Relaxed structures from a DFT study of B on Ga's site next to interstitial H in GaAs (F-43m)

They can include metastable forms, forms that only their symmetry keeps from distorting, and reference structures, such as a clean host or a free molecule. Many lattices were held, and may come from another functional. Learned potentials proposed many of the starting structures, and made any amorphous part.

A supercell with the defect (32 As, 1 B, 31 Ga and 1 H atoms, net moment 1 μB), relaxed in r2SCAN:
65
Lattice="0 0 -11.3358 11.3362 0 0 0 -11.3362 0" pbc="T T T"
Ga 2.865 -8.514 -11.304
Ga 0.011 -5.656 -11.318
Ga 8.5 -2.805 -11.305
As 7.063 -9.943 -9.952
As 1.373 -9.902 -9.89
As 4.279 -7.096 -9.891
As 9.904 -7.09 -9.941
As 7.104 -4.299 -9.895
As 1.425 -4.246 -9.898
As 4.243 -1.427 -9.926
As 9.917 -1.392 -9.9
Ga 5.679 -8.541 -8.491
Ga 11.236 -8.497 -8.453
Ga 2.833 -5.686 -8.492
Ga 5.648 -2.88 -8.522
Ga 11.32 -2.834 -8.495
Ga 2.797 -0.016 -8.52
Ga 8.462 -0.007 -8.506
Ga 8.498 -5.761 -8.444
As 4.218 -9.943 -7.107
As 1.388 -7.094 -7.083
As 4.275 -4.299 -7.067
As 9.907 -4.268 -7.084
As 7.057 -1.454 -7.113
As 1.377 -1.397 -7.072
As 9.7 -9.848 -7.021
As 7.181 -7.311 -6.99
B 8.307 -8.742 -5.863
Ga 11.248 -11.284 -5.683
Ga 2.816 -8.513 -5.683
Ga 5.726 -5.762 -5.673
Ga 0.067 -5.59 -5.67
Ga 2.865 -2.806 -5.67
Ga 8.488 -2.842 -5.682
Ga 5.664 -0.007 -5.708
H 9.026 -8.039 -5.144
As 7.149 -9.848 -4.471
As 1.392 -9.915 -4.262
As 4.229 -7.09 -4.266
As 7.086 -4.269 -4.263
As 4.269 -1.393 -4.252
As 9.907 -1.427 -4.264
As 1.465 -4.2 -4.231
As 10.144 -6.842 -4.026
Ga 8.487 -11.284 -2.922
Ga 5.716 -8.498 -2.934
Ga 5.674 -2.834 -2.85
Ga 2.831 -11.319 -2.848
Ga 0.063 -8.5 -2.771
Ga 2.853 -5.656 -2.823
Ga 8.499 -5.59 -2.766
Ga 0.007 -2.804 -2.827
As 4.279 -9.902 -1.461
As 7.098 -1.397 -1.457
As 9.908 -9.915 -1.442
As 1.468 -7.072 -1.366
As 7.086 -7.094 -1.446
As 4.272 -4.246 -1.408
As 9.939 -4.199 -1.369
As 1.423 -1.393 -1.41
Ga 11.322 -11.318 -0.003
Ga 8.487 -8.513 -0.018
Ga 5.678 -5.687 0
Ga 2.829 -2.835 -0.005
Ga 5.65 -0.017 -0.037

A supercell with the defect (32 As, 1 B, 31 Ga and 1 H atoms, net moment 1 μB), relaxed in HSE06:
65
Lattice="0 0 -11.3358 11.3362 0 0 0 -11.3362 0" pbc="T T T"
Ga 2.868 -8.512 -11.303
Ga 0.01 -5.659 -11.319
Ga 8.5 -2.803 -11.302
As 7.061 -9.942 -9.952
As 1.373 -9.901 -9.893
As 4.28 -7.094 -9.89
As 9.904 -7.091 -9.94
As 7.104 -4.299 -9.895
As 1.424 -4.248 -9.9
As 4.244 -1.426 -9.927
As 9.917 -1.39 -9.898
Ga 5.68 -8.54 -8.489
Ga 11.235 -8.502 -8.452
Ga 2.833 -5.685 -8.493
Ga 5.649 -2.88 -8.522
Ga 11.321 -2.835 -8.496
Ga 2.795 -0.016 -8.521
Ga 8.46 -0.004 -8.504
Ga 8.496 -5.765 -8.443
As 4.216 -9.943 -7.109
As 1.388 -7.095 -7.085
As 4.276 -4.299 -7.067
As 9.906 -4.268 -7.086
As 7.056 -1.455 -7.113
As 1.377 -1.397 -7.072
As 9.694 -9.845 -7.017
As 7.184 -7.316 -6.986
B 8.31 -8.736 -5.86
Ga 11.246 -11.285 -5.684
Ga 2.817 -8.513 -5.683
Ga 5.726 -5.764 -5.674
Ga 0.07 -5.587 -5.675
Ga 2.869 -2.804 -5.671
Ga 8.488 -2.842 -5.681
Ga 5.666 -0.004 -5.71
H 9.026 -8.037 -5.143
As 7.153 -9.845 -4.477
As 1.392 -9.917 -4.263
As 4.229 -7.091 -4.267
As 7.084 -4.268 -4.264
As 4.272 -1.39 -4.253
As 9.907 -1.428 -4.264
As 1.466 -4.199 -4.233
As 10.154 -6.832 -4.015
Ga 8.486 -11.285 -2.926
Ga 5.717 -8.502 -2.936
Ga 2.831 -11.321 -2.848
Ga 0.064 -8.507 -2.769
Ga 2.85 -5.659 -2.824
Ga 8.494 -5.587 -2.762
Ga 0.006 -2.806 -2.828
Ga 5.673 -2.835 -2.849
As 4.278 -9.902 -1.462
As 7.098 -1.397 -1.458
As 9.906 -9.918 -1.442
As 1.467 -7.075 -1.367
As 7.084 -7.096 -1.445
As 4.27 -4.248 -1.41
As 9.938 -4.199 -1.368
As 1.423 -1.395 -1.411
Ga 11.323 -11.321 -0.003
Ga 8.487 -8.513 -0.017
Ga 5.677 -5.685 0
Ga 2.83 -2.836 -0.004
Ga 5.651 -0.016 -0.038

A supercell with the defect (32 As, 1 B, 31 Ga and 1 H atoms, net moment 1 μB), relaxed in PBEsol:
65
Lattice="0 0 -11.3358 11.3362 0 0 0 -11.3362 0" pbc="T T T"
Ga 2.868 -8.515 -11.302
Ga 0.01 -5.657 -11.322
Ga 8.503 -2.804 -11.301
As 7.063 -9.943 -9.953
As 1.372 -9.9 -9.889
As 4.282 -7.093 -9.888
As 9.903 -7.089 -9.943
As 7.105 -4.3 -9.895
As 1.425 -4.248 -9.9
As 4.244 -1.427 -9.926
As 9.918 -1.388 -9.898
Ga 5.682 -8.543 -8.488
Ga 11.234 -8.497 -8.453
Ga 2.833 -5.685 -8.492
Ga 5.647 -2.883 -8.523
Ga 11.321 -2.835 -8.497
Ga 2.795 -0.018 -8.519
Ga 8.46 -0.005 -8.503
Ga 8.498 -5.764 -8.442
As 4.217 -9.943 -7.107
As 1.387 -7.094 -7.084
As 4.275 -4.3 -7.065
As 9.907 -4.268 -7.086
As 7.056 -1.456 -7.114
As 1.376 -1.398 -7.072
As 9.694 -9.842 -7.017
As 7.188 -7.316 -6.982
B 8.305 -8.748 -5.865
Ga 11.247 -11.285 -5.685
Ga 2.816 -8.514 -5.682
Ga 5.727 -5.764 -5.672
Ga 0.067 -5.59 -5.669
Ga 2.869 -2.805 -5.667
Ga 8.488 -2.842 -5.682
Ga 5.667 -0.005 -5.71
H 9.044 -8.03 -5.127
As 7.152 -9.842 -4.476
As 1.392 -9.918 -4.262
As 4.226 -7.089 -4.267
As 7.084 -4.268 -4.263
As 4.272 -1.388 -4.252
As 9.905 -1.427 -4.265
As 1.462 -4.198 -4.231
As 10.129 -6.852 -4.042
Ga 8.485 -11.284 -2.923
Ga 5.717 -8.497 -2.936
Ga 2.832 -11.319 -2.846
Ga 0.057 -8.5 -2.777
Ga 2.848 -5.657 -2.823
Ga 8.502 -5.59 -2.767
Ga 0.006 -2.803 -2.828
Ga 5.673 -2.835 -2.849
As 4.281 -9.9 -1.462
As 7.098 -1.398 -1.458
As 9.908 -9.917 -1.442
As 1.465 -7.075 -1.368
As 7.087 -7.094 -1.447
As 4.27 -4.248 -1.409
As 9.939 -4.198 -1.371
As 1.424 -1.394 -1.41
Ga 11.324 -11.319 -0.002
Ga 8.488 -8.514 -0.018
Ga 5.678 -5.685 -0.001
Ga 2.83 -2.836 -0.004
Ga 5.65 -0.018 -0.038

A supercell with the defect (32 As, 1 B, 31 Ga and 1 H atoms, net moment 1 μB), relaxed in RPBE:
65
Lattice="0 0 -11.3358 11.3362 0 0 0 -11.3362 0" pbc="T T T"
Ga 2.875 -8.517 -11.295
Ga 0.012 -5.658 -11.323
Ga 8.502 -2.8 -11.297
As 7.06 -9.944 -9.955
As 1.371 -9.899 -9.889
As 4.286 -7.091 -9.884
As 9.903 -7.089 -9.945
As 7.108 -4.302 -9.894
As 1.425 -4.248 -9.899
As 4.243 -1.427 -9.926
As 9.922 -1.384 -9.896
Ga 5.685 -8.542 -8.485
Ga 11.23 -8.501 -8.453
Ga 2.831 -5.686 -8.49
Ga 5.645 -2.886 -8.525
Ga 11.32 -2.836 -8.497
Ga 2.792 -0.02 -8.522
Ga 8.46 -0.002 -8.502
Ga 8.494 -5.769 -8.441
As 4.215 -9.944 -7.11
As 1.385 -7.098 -7.087
As 4.276 -4.302 -7.062
As 9.903 -4.269 -7.088
As 7.054 -1.456 -7.116
As 1.375 -1.399 -7.069
As 9.692 -9.838 -7.013
As 7.194 -7.32 -6.976
B 8.318 -8.736 -5.852
Ga 11.242 -11.283 -5.689
Ga 2.815 -8.514 -5.684
Ga 5.729 -5.769 -5.676
Ga 0.069 -5.587 -5.676
Ga 2.873 -2.8 -5.668
Ga 8.486 -2.841 -5.683
Ga 5.668 -0.002 -5.71
H 9.044 -8.034 -5.126
As 7.157 -9.838 -4.478
As 1.389 -9.918 -4.266
As 4.224 -7.089 -4.267
As 7.082 -4.269 -4.267
As 9.905 -1.428 -4.265
As 1.466 -4.198 -4.232
As 4.274 -1.384 -4.248
As 10.14 -6.84 -4.03
Ga 8.481 -11.283 -2.927
Ga 5.717 -8.501 -2.941
Ga 5.673 -2.836 -2.85
Ga 2.828 -11.316 -2.846
Ga 0.059 -8.503 -2.775
Ga 2.846 -5.658 -2.822
Ga 8.494 -5.587 -2.765
Ga 0.005 -2.806 -2.829
As 4.281 -9.899 -1.463
As 7.101 -1.399 -1.458
As 9.904 -9.918 -1.445
As 1.471 -7.08 -1.363
As 7.083 -7.098 -1.449
As 4.271 -4.248 -1.409
As 9.938 -4.198 -1.368
As 1.423 -1.395 -1.411
Ga 11.324 -11.316 -0.006
Ga 8.486 -8.514 -0.019
Ga 5.68 -5.686 -0.003
Ga 2.829 -2.837 -0.005
Ga 5.648 -0.02 -0.042
